Relaxed structures from a DFT study of the fcc Al(111) / 8 F atoms per nm² / fcc Al(111) junction

They can include metastable forms and reference structures, such as a clean host or a free molecule. Learned potentials proposed many of the starting structures, and made any amorphous part.

The stack (Al91F5), relaxed in r2SCAN under constraints:
96
Lattice="8.4739 0 0 -4.237 7.3387 0 0 0 36" pbc="T T F"
Al 0 1.631 6.5
Al 2.825 1.631 6.5
Al 5.649 1.631 6.5
Al -1.412 4.077 6.5
Al 1.412 4.077 6.5
Al 4.237 4.077 6.5
Al -2.825 6.523 6.5
Al 0 6.523 6.5
Al 2.825 6.523 6.5
Al 1.412 0.815 8.806
Al 4.237 0.815 8.806
Al 7.062 0.815 8.806
Al 0 3.262 8.806
Al 2.825 3.262 8.806
Al 5.649 3.262 8.806
Al -1.412 5.708 8.806
Al 1.412 5.708 8.806
Al 4.237 5.708 8.806
Al -0.001 0.004 11.11
Al 2.826 0.004 11.11
Al -1.411 2.449 11.113
Al 1.412 2.45 11.138
Al 4.235 2.449 11.113
Al -2.825 4.899 11.092
Al 0.005 4.901 11.104
Al 2.819 4.901 11.104
Al 1.412 7.335 11.112
Al -0.016 1.638 13.426
Al 2.84 1.638 13.426
Al 5.649 1.622 13.422
Al -1.417 4.105 13.386
Al 1.412 4.096 13.426
Al 4.241 4.105 13.386
Al -2.825 6.505 13.401
Al -0.004 6.538 13.461
Al 2.827 6.538 13.461
Al 1.412 0.765 15.652
Al -0.059 3.291 15.68
Al 2.882 3.291 15.68
Al 5.649 3.273 15.67
Al 4.222 0.856 15.882
Al 7.075 0.856 15.882
Al -1.425 5.685 15.877
Al 1.412 5.673 15.872
Al 4.248 5.685 15.877
F 4.273 0.781 17.721
F 7.024 0.78 17.721
Al 1.412 2.429 17.721
F -1.406 5.732 17.721
F 4.229 5.732 17.721
F 1.412 5.755 17.721
Al 4.222 0.858 19.56
Al 7.076 0.858 19.559
Al -1.425 5.687 19.565
Al 1.412 5.675 19.57
Al 4.249 5.686 19.565
Al 1.412 0.767 19.79
Al -0.058 3.293 19.761
Al 2.882 3.292 19.761
Al 5.649 3.275 19.772
Al -0.015 1.642 22.016
Al 2.841 1.642 22.016
Al 5.65 1.626 22.02
Al 1.413 4.1 22.015
Al -2.824 6.509 22.041
Al -0.003 6.542 21.98
Al 2.828 6.542 21.98
Al -1.417 4.109 22.055
Al 4.242 4.109 22.055
Al 0 0.009 24.332
Al 2.827 0.009 24.332
Al 5.651 0.002 24.33
Al -1.41 2.454 24.329
Al 1.414 2.455 24.304
Al 4.237 2.454 24.329
Al -2.823 4.904 24.35
Al 0.006 4.906 24.338
Al 2.821 4.906 24.338
Al 1.414 0.822 26.635
Al 4.239 0.822 26.635
Al 7.064 0.822 26.635
Al 0.002 3.269 26.635
Al 2.827 3.269 26.635
Al 5.651 3.269 26.635
Al -1.41 5.715 26.635
Al 1.414 5.715 26.635
Al 4.239 5.715 26.635
Al 0.002 1.638 28.942
Al 2.827 1.638 28.942
Al 5.651 1.638 28.942
Al -1.41 4.084 28.942
Al 1.414 4.084 28.942
Al 4.239 4.084 28.942
Al -2.823 6.53 28.942
Al 0.002 6.53 28.942
Al 2.827 6.53 28.942

The stack (Al91F5), relaxed in r2SCAN under constraints:
96
Lattice="8.4739 0 0 -4.237 7.3387 0 0 0 36" pbc="T T F"
Al 0 1.631 6.5
Al 2.825 1.631 6.5
Al 5.649 1.631 6.5
Al -1.412 4.077 6.5
Al 1.412 4.077 6.5
Al 4.237 4.077 6.5
Al -2.825 6.523 6.5
Al 0 6.523 6.5
Al 2.825 6.523 6.5
Al 1.412 0.815 8.806
Al 4.237 0.815 8.806
Al 7.062 0.815 8.806
Al 0 3.262 8.806
Al 2.825 3.262 8.806
Al 5.649 3.262 8.806
Al -1.412 5.708 8.806
Al 1.412 5.708 8.806
Al 4.237 5.708 8.806
Al -0.002 0.002 11.115
Al 2.824 0.001 11.131
Al 5.65 0.002 11.115
Al -1.413 2.452 11.09
Al 1.416 2.451 11.111
Al 4.233 2.451 11.111
Al -2.823 4.896 11.102
Al -0.002 4.896 11.102
Al 2.824 4.896 11.124
Al 2.824 1.633 13.403
Al -0.021 1.654 13.409
Al 5.669 1.654 13.409
Al -1.413 4.06 13.405
Al 1.392 4.096 13.422
Al 4.256 4.096 13.422
Al -2.836 6.524 13.423
Al 0.01 6.524 13.423
Al 2.824 6.529 13.477
Al 1.371 0.837 15.666
Al 4.277 0.837 15.665
Al 2.824 3.24 15.662
Al -1.413 5.66 15.678
Al 7.061 0.82 15.881
Al 0.013 3.254 15.887
Al 5.635 3.253 15.888
Al 1.387 5.698 15.893
Al 4.261 5.698 15.893
Al 2.824 0.051 17.736
F 7.061 0.801 17.736
F 0.004 3.255 17.736
F 5.644 3.255 17.737
F 1.46 5.672 17.737
F 4.187 5.672 17.736
Al 7.061 0.822 19.591
Al 0.013 3.256 19.584
Al 5.635 3.256 19.585
Al 1.386 5.7 19.579
Al 4.262 5.7 19.579
Al 1.371 0.84 19.807
Al 4.277 0.84 19.807
Al 2.824 3.243 19.811
Al -1.413 5.662 19.795
Al -2.836 6.528 22.049
Al 0.01 6.528 22.049
Al 2.824 6.534 21.995
Al 2.824 1.637 22.07
Al -0.021 1.658 22.063
Al 5.669 1.658 22.063
Al -1.413 4.064 22.068
Al 1.392 4.101 22.05
Al 4.256 4.101 22.05
Al 2.824 0.007 24.342
Al 2.825 4.902 24.348
Al -0.001 0.008 24.357
Al 5.65 0.008 24.357
Al -1.413 2.457 24.382
Al 1.416 2.457 24.361
Al 4.233 2.457 24.361
Al -2.823 4.902 24.371
Al -0.002 4.902 24.371
Al 1.412 0.823 26.666
Al 4.237 0.823 26.666
Al 7.062 0.823 26.666
Al 0 3.269 26.666
Al 2.825 3.269 26.666
Al 5.649 3.269 26.666
Al -1.412 5.716 26.666
Al 1.412 5.716 26.666
Al 4.237 5.716 26.666
Al 0 1.639 28.972
Al 2.825 1.639 28.972
Al 5.649 1.639 28.972
Al -1.412 4.085 28.972
Al 1.412 4.085 28.972
Al 4.237 4.085 28.972
Al -2.825 6.531 28.972
Al 0 6.531 28.972
Al 2.825 6.531 28.972

The stack (Al91F5), relaxed in r2SCAN under constraints:
96
Lattice="8.4739 0 0 -4.237 7.3387 0 0 0 36" pbc="T T F"
Al 0 1.631 6.5
Al 2.825 1.631 6.5
Al 5.649 1.631 6.5
Al -1.412 4.077 6.5
Al 1.412 4.077 6.5
Al 4.237 4.077 6.5
Al -2.825 6.523 6.5
Al 0 6.523 6.5
Al 2.825 6.523 6.5
Al 1.412 0.815 8.806
Al 4.237 0.815 8.806
Al 7.062 0.815 8.806
Al 0 3.262 8.806
Al 2.825 3.262 8.806
Al 5.649 3.262 8.806
Al -1.412 5.708 8.806
Al 1.412 5.708 8.806
Al 4.237 5.708 8.806
Al 2.827 0.007 11.122
Al 5.651 0.002 11.122
Al -1.415 2.454 11.105
Al 1.419 2.453 11.122
Al 4.233 2.452 11.123
Al -2.824 4.901 11.089
Al -0.002 4.901 11.101
Al 2.827 4.902 11.11
Al 4.235 7.337 11.111
Al -0.017 1.637 13.395
Al 2.826 1.639 13.428
Al 5.669 1.659 13.434
Al -1.43 4.099 13.414
Al 1.408 4.108 13.396
Al 4.257 4.098 13.418
Al -2.821 6.515 13.417
Al -0.003 6.512 13.431
Al 2.821 6.539 13.476
Al 1.361 0.805 15.665
Al 4.264 0.805 15.685
Al -0.005 3.266 15.661
Al 2.816 3.305 15.662
Al 7.074 0.842 15.897
Al 5.655 3.263 15.887
Al -1.41 5.705 15.888
Al 1.393 5.684 15.896
Al 4.243 5.707 15.882
F 7.056 0.812 17.741
Al 2.767 1.663 17.734
F 5.684 3.285 17.735
F -1.416 5.668 17.736
F 1.415 5.708 17.74
F 4.234 5.706 17.738
Al 7.063 0.829 19.589
Al 5.636 3.243 19.579
Al -1.401 5.733 19.579
Al 1.401 5.7 19.588
Al 4.226 5.715 19.595
Al 1.358 0.805 19.812
Al 4.273 0.799 19.798
Al 0.007 3.258 19.8
Al 2.813 3.307 19.815
Al 7.037 2.429 22.049
Al 5.646 4.881 22.004
Al -1.419 7.317 22.049
Al 1.406 2.442 22.073
Al 4.242 2.448 22.054
Al -0.005 4.906 22.056
Al 2.816 4.908 22.073
Al 1.427 7.318 22.067
Al 4.209 7.32 22.068
Al 2.82 1.628 24.345
Al -0.005 1.633 24.361
Al 5.64 1.631 24.372
Al -1.424 4.081 24.355
Al 1.406 4.077 24.366
Al 4.233 4.079 24.365
Al -2.828 6.519 24.366
Al -0.01 6.524 24.377
Al 2.818 6.521 24.391
Al 1.406 0.822 26.672
Al 4.231 0.822 26.672
Al 7.055 0.822 26.672
Al -0.006 3.268 26.672
Al 2.818 3.268 26.672
Al 5.643 3.268 26.672
Al -1.419 5.714 26.672
Al 1.406 5.714 26.672
Al 4.231 5.714 26.672
Al 2.818 0.007 28.978
Al 5.643 0.007 28.978
Al 8.468 0.007 28.978
Al 1.406 2.453 28.978
Al 4.231 2.453 28.978
Al 7.055 2.453 28.978
Al -0.006 4.899 28.978
Al 2.818 4.899 28.978
Al 5.643 4.899 28.978

The stack (Al91F5), relaxed in r2SCAN under constraints:
96
Lattice="8.4739 0 0 -4.237 7.3387 0 0 0 36" pbc="T T F"
Al 0 1.631 6.5
Al 2.825 1.631 6.5
Al 5.649 1.631 6.5
Al -1.412 4.077 6.5
Al 1.412 4.077 6.5
Al 4.237 4.077 6.5
Al -2.825 6.523 6.5
Al 0 6.523 6.5
Al 2.825 6.523 6.5
Al 1.412 0.815 8.806
Al 4.237 0.815 8.806
Al 7.062 0.815 8.806
Al 0 3.262 8.806
Al 2.825 3.262 8.806
Al 5.649 3.262 8.806
Al -1.412 5.708 8.806
Al 1.412 5.708 8.806
Al 4.237 5.708 8.806
Al 0 0.006 11.121
Al 2.824 0.002 11.118
Al 5.65 0.002 11.118
Al -1.406 2.453 11.114
Al 1.406 2.453 11.114
Al 4.237 2.455 11.106
Al 0 4.896 11.105
Al 2.829 4.899 11.096
Al 5.645 4.899 11.096
Al 0 1.637 13.422
Al 2.826 1.661 13.402
Al 5.647 1.661 13.402
Al -1.438 4.101 13.416
Al 1.437 4.101 13.416
Al -2.827 6.517 13.422
Al 0 6.515 13.428
Al 2.826 6.517 13.422
Al 4.237 4.084 13.457
Al -0.001 3.307 15.649
Al 1.46 0.807 15.675
Al 4.236 0.825 15.679
Al 7.013 0.807 15.676
Al 2.817 3.236 15.881
Al 5.655 3.236 15.881
Al -1.408 5.726 15.877
Al 1.406 5.726 15.877
Al 4.236 5.729 15.868
Al 0 1.649 17.718
F 2.855 3.301 17.723
F 5.618 3.302 17.722
F -1.418 5.696 17.722
F 1.416 5.695 17.722
F 4.236 5.675 17.72
Al 2.81 3.233 19.562
Al 5.664 3.233 19.562
Al -1.4 5.742 19.566
Al 1.4 5.743 19.566
Al 4.237 5.754 19.569
Al 1.47 0.797 19.769
Al 4.237 0.815 19.777
Al 7.005 0.798 19.769
Al 0 3.32 19.794
Al 1.429 2.454 22.02
Al 4.238 2.47 22.023
Al 7.047 2.454 22.021
Al -2.82 4.892 21.982
Al 0.001 4.925 22.042
Al 2.822 4.892 21.982
Al 4.238 7.333 22.021
Al -1.407 7.325 22.059
Al 1.408 7.325 22.059
Al 0.001 1.644 24.308
Al 2.825 1.645 24.332
Al 5.652 1.645 24.332
Al -1.412 4.09 24.335
Al 1.415 4.09 24.335
Al 4.238 4.097 24.332
Al -2.829 6.531 24.341
Al 2.831 6.531 24.341
Al 0.001 6.534 24.353
Al 1.414 0.835 26.638
Al 4.239 0.835 26.638
Al 7.064 0.835 26.638
Al 0.002 3.281 26.638
Al 2.827 3.281 26.638
Al 5.651 3.281 26.638
Al -1.41 5.727 26.638
Al 1.414 5.727 26.638
Al 4.239 5.727 26.638
Al 0.002 0.019 28.945
Al 2.827 0.019 28.945
Al 5.651 0.019 28.945
Al -1.41 2.466 28.945
Al 1.414 2.466 28.945
Al 4.239 2.466 28.945
Al -2.823 4.912 28.945
Al 0.002 4.912 28.945
Al 2.827 4.912 28.945

The stack (Al91F5), relaxed in r2SCAN under constraints:
96
Lattice="8.4739 0 0 -4.237 7.3387 0 0 0 36" pbc="T T F"
Al 0 1.631 6.5
Al 2.825 1.631 6.5
Al 5.649 1.631 6.5
Al -1.412 4.077 6.5
Al 1.412 4.077 6.5
Al 4.237 4.077 6.5
Al -2.825 6.523 6.5
Al 0 6.523 6.5
Al 2.825 6.523 6.5
Al 1.412 0.815 8.806
Al 4.237 0.815 8.806
Al 7.062 0.815 8.806
Al 0 3.262 8.806
Al 2.825 3.262 8.806
Al 5.649 3.262 8.806
Al -1.412 5.708 8.806
Al 1.412 5.708 8.806
Al 4.237 5.708 8.806
Al 0.002 0.006 11.122
Al 2.826 0.001 11.122
Al -1.407 2.452 11.123
Al 1.408 2.451 11.124
Al 4.233 2.454 11.106
Al -2.828 4.9 11.101
Al 0.001 4.901 11.11
Al 2.824 4.899 11.089
Al 1.409 7.336 11.111
Al 0 1.637 13.426
Al 5.631 1.635 13.395
Al 2.843 1.657 13.435
Al -1.419 4.106 13.397
Al 1.431 4.096 13.418
Al 4.217 4.097 13.415
Al -2.829 6.51 13.432
Al 2.826 6.513 13.416
Al -0.005 6.538 13.477
Al 1.435 0.803 15.685
Al 7.009 0.801 15.663
Al -0.011 3.3 15.66
Al 5.642 3.262 15.665
Al 4.246 0.839 15.897
Al 2.827 3.26 15.892
Al -1.434 5.68 15.897
Al 1.417 5.703 15.885
Al 4.237 5.703 15.893
F 4.224 0.805 17.742
Al -0.067 1.659 17.742
F 2.85 3.273 17.742
F -1.408 5.709 17.742
F 1.402 5.704 17.742
F 4.236 5.675 17.742
Al 4.247 0.842 19.585
Al 2.827 3.262 19.59
Al -1.434 5.683 19.586
Al 1.417 5.705 19.597
Al 4.237 5.706 19.589
Al 1.435 0.806 19.799
Al 7.009 0.804 19.821
Al -0.011 3.302 19.823
Al 5.642 3.265 19.819
Al 2.843 1.662 22.048
Al -0.005 6.543 22.005
Al 0 1.642 22.057
Al 5.631 1.64 22.088
Al -1.419 4.111 22.086
Al 1.431 4.101 22.065
Al 4.217 4.102 22.067
Al -2.83 6.515 22.052
Al 2.826 6.518 22.067
Al 0.002 0.012 24.362
Al 2.826 0.008 24.361
Al 5.646 0.004 24.373
Al -1.407 2.458 24.361
Al 1.408 2.457 24.36
Al 4.233 2.46 24.377
Al -2.828 4.906 24.383
Al 0.001 4.908 24.373
Al 2.824 4.906 24.394
Al 1.412 0.824 26.677
Al 4.237 0.824 26.677
Al 7.062 0.824 26.677
Al 0 3.27 26.677
Al 2.825 3.27 26.677
Al 5.649 3.27 26.677
Al -1.412 5.717 26.677
Al 1.412 5.717 26.677
Al 4.237 5.717 26.677
Al 0 1.64 28.984
Al 2.825 1.64 28.984
Al 5.649 1.64 28.984
Al -1.412 4.086 28.984
Al 1.412 4.086 28.984
Al 4.237 4.086 28.984
Al -2.825 6.532 28.984
Al 0 6.532 28.984
Al 2.825 6.532 28.984

The stack (Al91F5), relaxed in r2SCAN under constraints:
96
Lattice="8.4739 0 0 -4.237 7.3387 0 0 0 36" pbc="T T F"
Al 0 1.631 6.5
Al 2.825 1.631 6.5
Al 5.649 1.631 6.5
Al -1.412 4.077 6.5
Al 1.412 4.077 6.5
Al 4.237 4.077 6.5
Al -2.825 6.523 6.5
Al 0 6.523 6.5
Al 2.825 6.523 6.5
Al 1.412 0.815 8.806
Al 4.237 0.815 8.806
Al 7.062 0.815 8.806
Al 0 3.262 8.806
Al 2.825 3.262 8.806
Al 5.649 3.262 8.806
Al -1.412 5.708 8.806
Al 1.412 5.708 8.806
Al 4.237 5.708 8.806
Al 2.826 0.005 11.116
Al 5.653 0.003 11.098
Al 8.468 0.004 11.1
Al 1.412 2.448 11.12
Al 4.236 2.448 11.108
Al -1.415 2.454 11.113
Al -2.821 4.895 11.111
Al -0.004 4.899 11.12
Al 2.823 4.902 11.102
Al -0.019 1.629 13.396
Al 2.841 1.649 13.429
Al 5.651 1.614 13.413
Al -1.413 4.084 13.421
Al 1.427 4.098 13.426
Al 4.214 4.104 13.417
Al -2.844 6.524 13.394
Al 0.017 6.542 13.424
Al 2.827 6.536 13.459
Al 5.597 3.237 15.65
Al 1.398 0.806 15.668
Al 0.031 3.229 15.672
Al -1.428 5.739 15.67
Al 4.216 0.807 15.878
Al 7.075 0.837 15.883
Al 2.808 3.244 15.88
Al 1.393 5.696 15.872
Al 4.261 5.711 15.882
F 4.23 0.807 17.725
F 7.045 0.77 17.725
F 2.825 3.262 17.725
Al -1.435 4.053 17.725
F 1.433 5.721 17.725
F 4.192 5.714 17.725
Al 4.216 0.809 19.571
Al 7.075 0.839 19.566
Al 2.808 3.246 19.57
Al 1.393 5.699 19.578
Al 4.261 5.713 19.567
Al 1.397 0.808 19.782
Al 0.031 3.232 19.779
Al 5.596 3.239 19.801
Al -1.429 5.741 19.78
Al 5.65 1.618 22.038
Al 2.841 1.653 22.021
Al -1.414 4.088 22.03
Al 1.427 4.102 22.025
Al 4.213 4.108 22.033
Al 0.016 6.547 22.026
Al 2.827 6.54 21.991
Al -0.02 1.633 22.054
Al -2.845 6.528 22.056
Al 2.825 0.011 24.334
Al -1.416 2.46 24.337
Al 1.411 2.454 24.331
Al 4.235 2.454 24.342
Al -2.822 4.901 24.34
Al -0.005 4.905 24.331
Al 2.822 4.908 24.349
Al 5.652 0.009 24.352
Al 8.467 0.01 24.35
Al 1.411 0.823 26.644
Al 4.235 0.823 26.644
Al 7.06 0.823 26.644
Al -0.001 3.27 26.644
Al 2.823 3.27 26.644
Al 5.648 3.27 26.644
Al -1.414 5.716 26.644
Al 1.411 5.716 26.644
Al 4.235 5.716 26.644
Al -0.001 1.639 28.951
Al 2.823 1.639 28.951
Al 5.648 1.639 28.951
Al -1.414 4.085 28.951
Al 1.411 4.085 28.951
Al 4.236 4.085 28.951
Al -2.826 6.531 28.951
Al -0.001 6.531 28.951
Al 2.823 6.531 28.951

The stack (Al92F5), relaxed in r2SCAN under constraints:
97
Lattice="8.4739 0 0 -4.237 7.3387 0 0 0 36" pbc="T T F"
Al 0 1.631 6.5
Al 2.825 1.631 6.5
Al 5.649 1.631 6.5
Al -1.412 4.077 6.5
Al 1.412 4.077 6.5
Al 4.237 4.077 6.5
Al -2.825 6.523 6.5
Al 0 6.523 6.5
Al 2.825 6.523 6.5
Al 1.412 0.815 8.806
Al 4.237 0.815 8.806
Al 7.062 0.815 8.806
Al 0 3.262 8.806
Al 2.825 3.262 8.806
Al 5.649 3.262 8.806
Al -1.412 5.708 8.806
Al 1.412 5.708 8.806
Al 4.237 5.708 8.806
Al -0.002 0.008 11.096
Al 2.824 0.009 11.087
Al 5.651 0.006 11.12
Al 1.411 2.448 11.127
Al 4.239 2.447 11.107
Al 7.057 2.449 11.123
Al -2.824 4.897 11.091
Al 0.006 4.899 11.112
Al 2.819 4.901 11.121
Al -0.019 1.639 13.434
Al 2.836 1.622 13.403
Al -1.434 4.101 13.431
Al 1.401 4.081 13.413
Al 4.254 4.087 13.402
Al -2.812 6.516 13.37
Al -0.034 6.556 13.413
Al 2.836 6.556 13.427
Al 5.644 1.64 13.488
Al 2.845 3.23 15.637
Al 1.357 5.747 15.632
Al 1.425 0.768 15.665
Al -0.034 3.278 15.721
Al 4.281 5.707 15.702
Al 7.098 0.825 15.947
Al 5.655 3.252 15.939
Al 4.209 0.82 15.966
Al -1.406 5.699 15.957
F 4.093 5.604 17.579
F 7.059 0.75 17.807
F 4.282 0.789 17.821
Al 1.406 2.322 17.83
F 5.62 3.27 17.805
Al 2.422 4.81 17.837
F -1.445 5.717 17.813
Al 4.212 0.829 19.678
Al 7.113 0.809 19.663
Al 5.643 3.277 19.667
Al -1.425 5.711 19.666
Al -0.034 3.297 19.92
Al 1.423 0.759 19.986
Al 2.869 3.251 20.01
Al 1.372 5.778 20.021
Al 4.27 5.704 20.086
Al -0.033 1.649 22.21
Al 5.635 1.654 22.157
Al -1.45 4.116 22.213
Al 1.392 4.093 22.236
Al -0.048 6.566 22.247
Al 2.823 1.635 22.256
Al 4.239 4.078 22.299
Al -2.818 6.534 22.317
Al 2.806 6.573 22.271
Al 1.392 2.459 24.536
Al 7.042 2.46 24.538
Al 2.81 0.022 24.582
Al 5.63 0.021 24.552
Al 8.455 0.022 24.573
Al 4.222 2.452 24.565
Al -0.013 4.907 24.55
Al 2.796 4.909 24.551
Al 5.638 4.907 24.577
Al 1.391 0.827 26.865
Al 4.215 0.827 26.865
Al 7.04 0.827 26.865
Al -0.022 3.273 26.865
Al 2.803 3.273 26.865
Al 5.628 3.273 26.865
Al -1.434 5.719 26.865
Al 1.391 5.719 26.865
Al 4.215 5.719 26.865
Al -0.022 1.642 29.171
Al 2.803 1.642 29.171
Al 5.628 1.642 29.171
Al -1.434 4.089 29.171
Al 1.391 4.089 29.171
Al 4.215 4.089 29.171
Al -2.846 6.535 29.171
Al -0.021 6.535 29.171
Al 2.803 6.535 29.171

The stack (Al92F5), relaxed in r2SCAN under constraints:
97
Lattice="8.4739 0 0 -4.237 7.3387 0 0 0 36" pbc="T T F"
Al 0 1.631 6.5
Al 2.825 1.631 6.5
Al 5.649 1.631 6.5
Al -1.412 4.077 6.5
Al 1.412 4.077 6.5
Al 4.237 4.077 6.5
Al -2.825 6.523 6.5
Al 0 6.523 6.5
Al 2.825 6.523 6.5
Al 1.412 0.815 8.806
Al 4.237 0.815 8.806
Al 7.062 0.815 8.806
Al 0 3.262 8.806
Al 2.825 3.262 8.806
Al 5.649 3.262 8.806
Al -1.412 5.708 8.806
Al 1.412 5.708 8.806
Al 4.237 5.708 8.806
Al 0.004 0.005 11.102
Al 2.824 0.005 11.1
Al 5.649 0.005 11.12
Al -1.411 2.45 11.115
Al 1.414 2.453 11.119
Al 4.242 2.454 11.11
Al -2.825 4.897 11.094
Al 0.01 4.899 11.12
Al 2.823 4.895 11.114
Al -0.002 1.632 13.396
Al 2.848 1.64 13.406
Al -1.432 4.107 13.421
Al 1.428 4.086 13.422
Al 4.254 4.1 13.449
Al -2.823 6.499 13.409
Al -0.026 6.547 13.44
Al 2.853 6.529 13.403
Al 5.635 1.655 13.453
Al 1.484 0.753 15.627
Al -0.005 3.29 15.639
Al 7.062 0.811 15.714
Al 2.875 3.238 15.726
Al 1.425 5.74 15.677
Al 5.658 3.28 15.943
Al 4.246 5.691 15.946
Al 4.239 0.819 15.97
Al -1.388 5.697 15.968
F 7.228 0.917 17.588
F 4.301 0.793 17.823
Al 0.434 1.711 17.836
F 5.702 3.243 17.811
Al 1.439 4.205 17.838
F -1.425 5.727 17.828
F 4.257 5.767 17.811
Al 4.276 0.808 19.677
Al 5.681 3.243 19.673
Al -1.361 5.69 19.685
Al 4.211 5.712 19.668
Al 2.884 3.224 19.93
Al 1.479 0.743 20.026
Al -0.018 3.267 20.019
Al 1.429 5.761 20.001
Al 7.056 0.816 20.096
Al 1.461 2.429 22.247
Al 4.302 2.407 22.223
Al -2.782 4.868 22.167
Al 2.886 4.874 22.222
Al -1.386 2.444 22.31
Al 0.029 4.887 22.267
Al -4.19 7.289 22.282
Al -1.337 7.296 22.257
Al 1.434 7.327 22.328
Al 1.462 4.066 24.549
Al 0.058 1.615 24.564
Al 2.867 1.617 24.562
Al 5.69 1.617 24.59
Al -1.369 4.072 24.576
Al 4.286 4.065 24.55
Al -2.776 6.504 24.564
Al 0.044 6.502 24.594
Al 2.873 6.503 24.585
Al 1.464 0.808 26.878
Al 4.289 0.808 26.878
Al 7.113 0.808 26.878
Al 0.052 3.254 26.878
Al 2.876 3.254 26.878
Al 5.701 3.254 26.878
Al -1.361 5.701 26.878
Al 1.464 5.701 26.878
Al 4.289 5.701 26.878
Al -1.361 2.439 29.184
Al 1.464 2.439 29.184
Al 4.289 2.439 29.184
Al -2.773 4.885 29.184
Al 0.052 4.885 29.184
Al 2.876 4.885 29.184
Al -4.185 7.331 29.184
Al -1.361 7.331 29.184
Al 1.464 7.331 29.184

The stack (Al92F5), relaxed in r2SCAN under constraints:
97
Lattice="8.4739 0 0 -4.237 7.3387 0 0 0 36" pbc="T T F"
Al 0 1.631 6.5
Al 2.825 1.631 6.5
Al 5.649 1.631 6.5
Al -1.412 4.077 6.5
Al 1.412 4.077 6.5
Al 4.237 4.077 6.5
Al -2.825 6.523 6.5
Al 0 6.523 6.5
Al 2.825 6.523 6.5
Al 1.412 0.815 8.806
Al 4.237 0.815 8.806
Al 7.062 0.815 8.806
Al 0 3.262 8.806
Al 2.825 3.262 8.806
Al 5.649 3.262 8.806
Al -1.412 5.708 8.806
Al 1.412 5.708 8.806
Al 4.237 5.708 8.806
Al 0.004 0.003 11.105
Al 2.819 0.001 11.107
Al 5.642 0.001 11.12
Al -1.413 2.454 11.118
Al 1.412 2.453 11.119
Al 4.233 2.455 11.11
Al 0.003 4.899 11.129
Al 2.819 4.889 11.116
Al 5.644 4.897 11.103
Al 0.009 1.639 13.386
Al 2.845 1.636 13.417
Al 5.617 1.661 13.424
Al -1.439 4.104 13.446
Al 1.421 4.087 13.437
Al -2.832 6.5 13.429
Al 2.844 6.515 13.384
Al 4.249 4.103 13.47
Al -0.032 6.547 13.46
Al 7.063 0.821 15.606
Al 1.466 0.748 15.656
Al 2.872 3.23 15.748
Al -0.022 3.269 15.67
Al 1.429 5.751 15.693
Al 4.255 0.817 16.013
Al 5.66 3.259 16.011
Al -1.397 5.695 16.002
Al 4.22 5.711 16.017
Al 0.418 1.718 17.848
F 4.295 0.79 17.866
F 5.697 3.243 17.875
Al 1.433 4.214 17.853
F -1.422 5.732 17.863
F 4.246 5.772 17.877
F 7.214 0.918 18.104
Al 4.232 0.825 19.719
Al 5.651 3.286 19.742
Al -1.395 5.704 19.722
Al 4.24 5.698 19.741
Al 7.054 0.817 19.979
Al 2.869 3.245 19.967
Al 1.418 5.746 20.018
Al 1.477 0.762 20.06
Al -0.011 3.296 20.051
Al 5.629 1.666 22.239
Al 4.249 4.111 22.241
Al -0.007 1.643 22.294
Al 2.842 1.65 22.286
Al -1.438 4.118 22.269
Al 1.423 4.096 22.271
Al -2.829 6.51 22.283
Al 2.848 6.54 22.288
Al -0.031 6.559 22.251
Al -0.001 0.018 24.591
Al 2.82 0.018 24.593
Al 5.645 0.018 24.572
Al -1.415 2.464 24.577
Al 1.409 2.465 24.573
Al 4.237 2.467 24.582
Al -2.829 4.91 24.597
Al 0.005 4.913 24.571
Al 2.819 4.908 24.578
Al 1.409 0.832 26.886
Al 4.234 0.832 26.886
Al 7.059 0.832 26.886
Al -0.003 3.278 26.886
Al 2.822 3.278 26.886
Al 5.646 3.278 26.886
Al -1.415 5.724 26.886
Al 1.409 5.724 26.886
Al 4.234 5.724 26.886
Al -0.003 1.647 29.193
Al 2.822 1.647 29.193
Al 5.646 1.647 29.193
Al -1.415 4.093 29.193
Al 1.409 4.093 29.193
Al 4.234 4.093 29.193
Al -2.828 6.54 29.193
Al -0.003 6.54 29.193
Al 2.822 6.54 29.193
